Relaxed structures: Fm-3m BaS(100) on Pnma BaSi2O5(100)

5 cells of BaS(100) on 3 of BaSi2O5(100), with [011] along [001]; the film is strained by +1.7% and +1.4% in the plane and −0.3% along its normal. The learned potential PET-MAD placed the film on the substrate, for up to three pairs of terminations. DFT then relaxed up to 6 Å on each side of the interface, with the rest of the substrate held and the rest of the film rigid, and the same atoms of each slab alone.

The interface (48 Ba, 90 O, 30 S and 36 Si atoms), relaxed in r2SCAN+rVV10:
204
Lattice="4.5807 0 0 0 22.974 0 0 0 50.4" pbc="T T F"
Ba 3.262 1.917 6.632
Ba 3.262 9.575 6.632
Ba 3.262 17.233 6.632
O 1.184 0.407 6.977
O 1.185 3.424 6.98
O 1.184 8.065 6.977
O 1.185 11.082 6.98
O 1.184 15.723 6.977
O 1.185 18.74 6.98
O 0.204 5.745 7.952
O 0.204 13.403 7.952
O 0.204 21.061 7.952
Si 0.653 4.213 8.235
Si 0.653 7.277 8.234
Si 0.653 11.871 8.235
Si 0.653 14.935 8.234
Si 0.653 19.529 8.235
Si 0.653 22.593 8.234
O 3.881 0.405 8.762
O 3.877 3.428 8.761
O 3.881 8.063 8.762
O 3.877 11.086 8.761
O 3.881 15.721 8.762
O 3.877 18.744 8.761
O 1.588 4.273 9.586
O 1.592 7.214 9.582
O 1.588 11.931 9.586
O 1.592 14.872 9.582
O 1.588 19.589 9.586
O 1.592 22.53 9.582
Si 2.921 0.359 10.086
Si 2.919 3.472 10.086
Si 2.921 8.017 10.086
Si 2.919 11.13 10.086
Si 2.921 15.675 10.086
Si 2.919 18.788 10.086
O 2.478 1.915 10.365
O 2.478 9.573 10.365
O 2.478 17.231 10.365
O 3.498 4.107 11.406
O 3.498 7.38 11.406
O 3.498 11.765 11.406
O 3.498 15.038 11.406
O 3.498 19.423 11.406
O 3.498 22.696 11.406
Ba 0.996 5.744 11.976
Ba 0.996 13.402 11.976
Ba 0.996 21.059 11.976
Ba 3.584 1.915 13.152
Ba 3.584 9.572 13.152
Ba 3.584 17.23 13.152
O 1.083 0.278 13.722
O 1.083 3.551 13.722
O 1.083 7.936 13.722
O 1.083 11.209 13.722
O 1.083 15.594 13.722
O 1.083 18.867 13.722
O 2.148 5.744 14.743
O 2.148 13.402 14.743
O 2.148 21.059 14.743
Si 1.669 4.201 15.037
Si 1.669 7.286 15.037
Si 1.669 11.859 15.037
Si 1.669 14.944 15.037
Si 1.669 19.517 15.037
Si 1.669 22.602 15.037
O 2.99 0.453 15.534
O 2.99 3.376 15.534
O 2.99 8.111 15.534
O 2.99 11.034 15.534
O 2.99 15.769 15.534
O 2.99 18.692 15.534
O 0.7 4.282 16.353
O 0.7 7.205 16.353
O 0.7 11.94 16.353
O 0.7 14.863 16.353
O 0.7 19.598 16.353
O 0.7 22.521 16.353
Si 3.959 0.372 16.85
Si 3.959 3.457 16.85
Si 3.959 8.03 16.85
Si 3.959 11.115 16.85
Si 3.959 15.688 16.85
Si 3.959 18.773 16.85
O 4.438 1.915 17.144
O 4.438 9.572 17.144
O 4.438 17.23 17.144
O 3.373 4.107 18.165
O 3.373 7.38 18.165
O 3.373 11.765 18.165
O 3.373 15.038 18.165
O 3.373 19.423 18.165
O 3.373 22.696 18.165
Ba 1.294 5.744 18.735
Ba 1.294 13.402 18.735
Ba 1.294 21.059 18.735
Ba 3.287 1.915 19.911
Ba 3.287 9.572 19.911
Ba 3.287 17.23 19.911
O 1.255 15.589 20.415
O 1.255 18.872 20.414
O 1.041 0.417 20.508
O 1.211 3.67 20.5
O 1.212 7.817 20.5
O 1.04 11.069 20.508
O 0.216 13.39 21.412
O 0.216 21.07 21.413
Si 0.712 14.917 21.731
Si 0.712 19.544 21.731
Si 0.484 11.81 21.788
Si 0.485 22.651 21.789
Si 0.706 4.171 21.906
O 0.201 5.744 21.884
Si 0.707 7.316 21.906
O 3.621 0.275 22.254
O 3.62 11.212 22.254
O 4.022 15.754 22.305
O 4.022 18.707 22.305
O 4.04 3.251 22.438
O 4.042 8.236 22.439
O 1.752 14.743 22.987
O 1.752 19.717 22.987
O 1.758 4.112 23.152
O 1.76 7.374 23.152
O 1.327 11.771 23.18
O 1.328 22.689 23.18
O 2.227 17.23 23.426
Si 2.929 15.766 23.519
Si 2.929 18.694 23.519
Si 2.797 0.249 23.68
Si 2.796 11.238 23.68
Si 3.058 3.311 23.756
Si 3.059 8.176 23.756
O 2.625 1.799 24.118
O 2.625 9.687 24.117
O 3.26 12.193 24.856
O 3.261 22.268 24.856
O 3.426 15.371 24.961
O 3.426 19.089 24.961
O 3.531 4.098 25.053
Ba 1.018 5.744 25.114
O 3.531 7.39 25.053
Ba 0.851 13.589 25.202
Ba 0.852 20.871 25.202
Ba 3.349 17.23 27.273
Ba 3.345 3.323 27.775
Ba 3.345 8.164 27.775
S 1.021 1.061 27.922
S 1.021 10.427 27.922
S 1.044 14.912 27.934
S 1.045 19.549 27.934
S 1.081 5.744 28.046
Ba 3.289 12.559 28.088
Ba 3.289 21.902 28.087
S 3.328 3.433 31.03
S 3.328 8.054 31.03
S 3.322 17.23 31.03
Ba 1.03 1.176 31.101
Ba 1.038 5.744 31.093
Ba 1.03 10.31 31.101
S 3.318 12.627 31.107
Ba 1.029 15.016 31.055
Ba 1.029 19.445 31.055
S 3.318 21.834 31.107
S 1.032 1.149 34.259
Ba 3.323 3.446 34.259
S 1.032 5.743 34.259
Ba 3.323 8.041 34.259
S 1.032 10.338 34.259
Ba 3.323 12.636 34.259
S 1.032 14.933 34.259
Ba 3.323 17.23 34.259
S 1.032 19.528 34.259
Ba 3.323 21.825 34.259
Ba 1.032 1.149 37.443
S 3.323 3.446 37.443
Ba 1.032 5.743 37.443
S 3.323 8.041 37.443
Ba 1.032 10.338 37.443
S 3.323 12.636 37.443
Ba 1.032 14.933 37.443
S 3.323 17.23 37.443
Ba 1.032 19.528 37.443
S 3.323 21.825 37.443
S 1.032 1.154 40.642
Ba 3.327 3.45 40.636
S 1.032 5.749 40.642
Ba 3.327 8.045 40.636
S 1.032 10.343 40.642
Ba 3.327 12.64 40.636
S 1.032 14.938 40.642
Ba 3.327 17.235 40.636
S 1.032 19.533 40.642
Ba 3.327 21.829 40.636
Ba 1.035 1.148 43.749
Ba 1.035 5.743 43.749
Ba 1.035 10.338 43.749
Ba 1.035 14.933 43.749
Ba 1.035 19.528 43.749
S 3.324 3.448 43.752
S 3.324 8.042 43.752
S 3.324 12.637 43.752
S 3.324 17.232 43.752
S 3.324 21.827 43.752

The strained slab of Fm-3m BaS(100) alone (30 Ba and 30 S atoms), relaxed in r2SCAN+rVV10:
60
Lattice="4.5807 0 0 0 22.974 0 0 0 30.24" pbc="T T F"
S 1.021 1.148 7.219
Ba 3.313 3.443 7.217
S 1.021 5.743 7.219
Ba 3.313 8.038 7.217
S 1.021 10.338 7.219
Ba 3.313 12.633 7.217
S 1.021 14.933 7.219
Ba 3.313 17.227 7.217
S 1.021 19.527 7.219
Ba 3.313 21.822 7.217
Ba 1.02 1.148 10.335
S 3.309 3.448 10.33
Ba 1.02 5.743 10.335
S 3.309 8.043 10.33
Ba 1.02 10.338 10.335
S 3.309 12.638 10.33
Ba 1.02 14.932 10.335
S 3.309 17.233 10.33
Ba 1.02 19.527 10.335
S 3.309 21.828 10.33
S 1.019 1.146 13.53
Ba 3.31 3.444 13.53
S 1.019 5.741 13.53
Ba 3.31 8.038 13.53
S 1.019 10.336 13.53
Ba 3.31 12.633 13.53
S 1.019 14.931 13.53
Ba 3.31 17.228 13.53
S 1.019 19.525 13.53
Ba 3.31 21.823 13.53
Ba 1.019 1.146 16.713
S 3.31 3.444 16.713
Ba 1.019 5.741 16.713
S 3.31 8.038 16.713
Ba 1.019 10.336 16.713
S 3.31 12.633 16.713
Ba 1.019 14.931 16.713
S 3.31 17.228 16.713
Ba 1.019 19.525 16.713
S 3.31 21.823 16.713
S 1.019 1.151 19.912
Ba 3.314 3.448 19.906
S 1.019 5.746 19.912
Ba 3.314 8.043 19.906
S 1.019 10.341 19.912
Ba 3.314 12.637 19.906
S 1.019 14.936 19.912
Ba 3.314 17.232 19.906
S 1.019 19.531 19.912
Ba 3.314 21.827 19.906
Ba 1.022 1.146 23.019
S 3.311 3.445 23.023
Ba 1.022 5.741 23.019
S 3.311 8.04 23.023
Ba 1.022 10.336 23.019
S 3.311 12.635 23.023
Ba 1.022 14.93 23.019
S 3.311 17.23 23.023
Ba 1.022 19.525 23.019
S 3.311 21.824 23.023
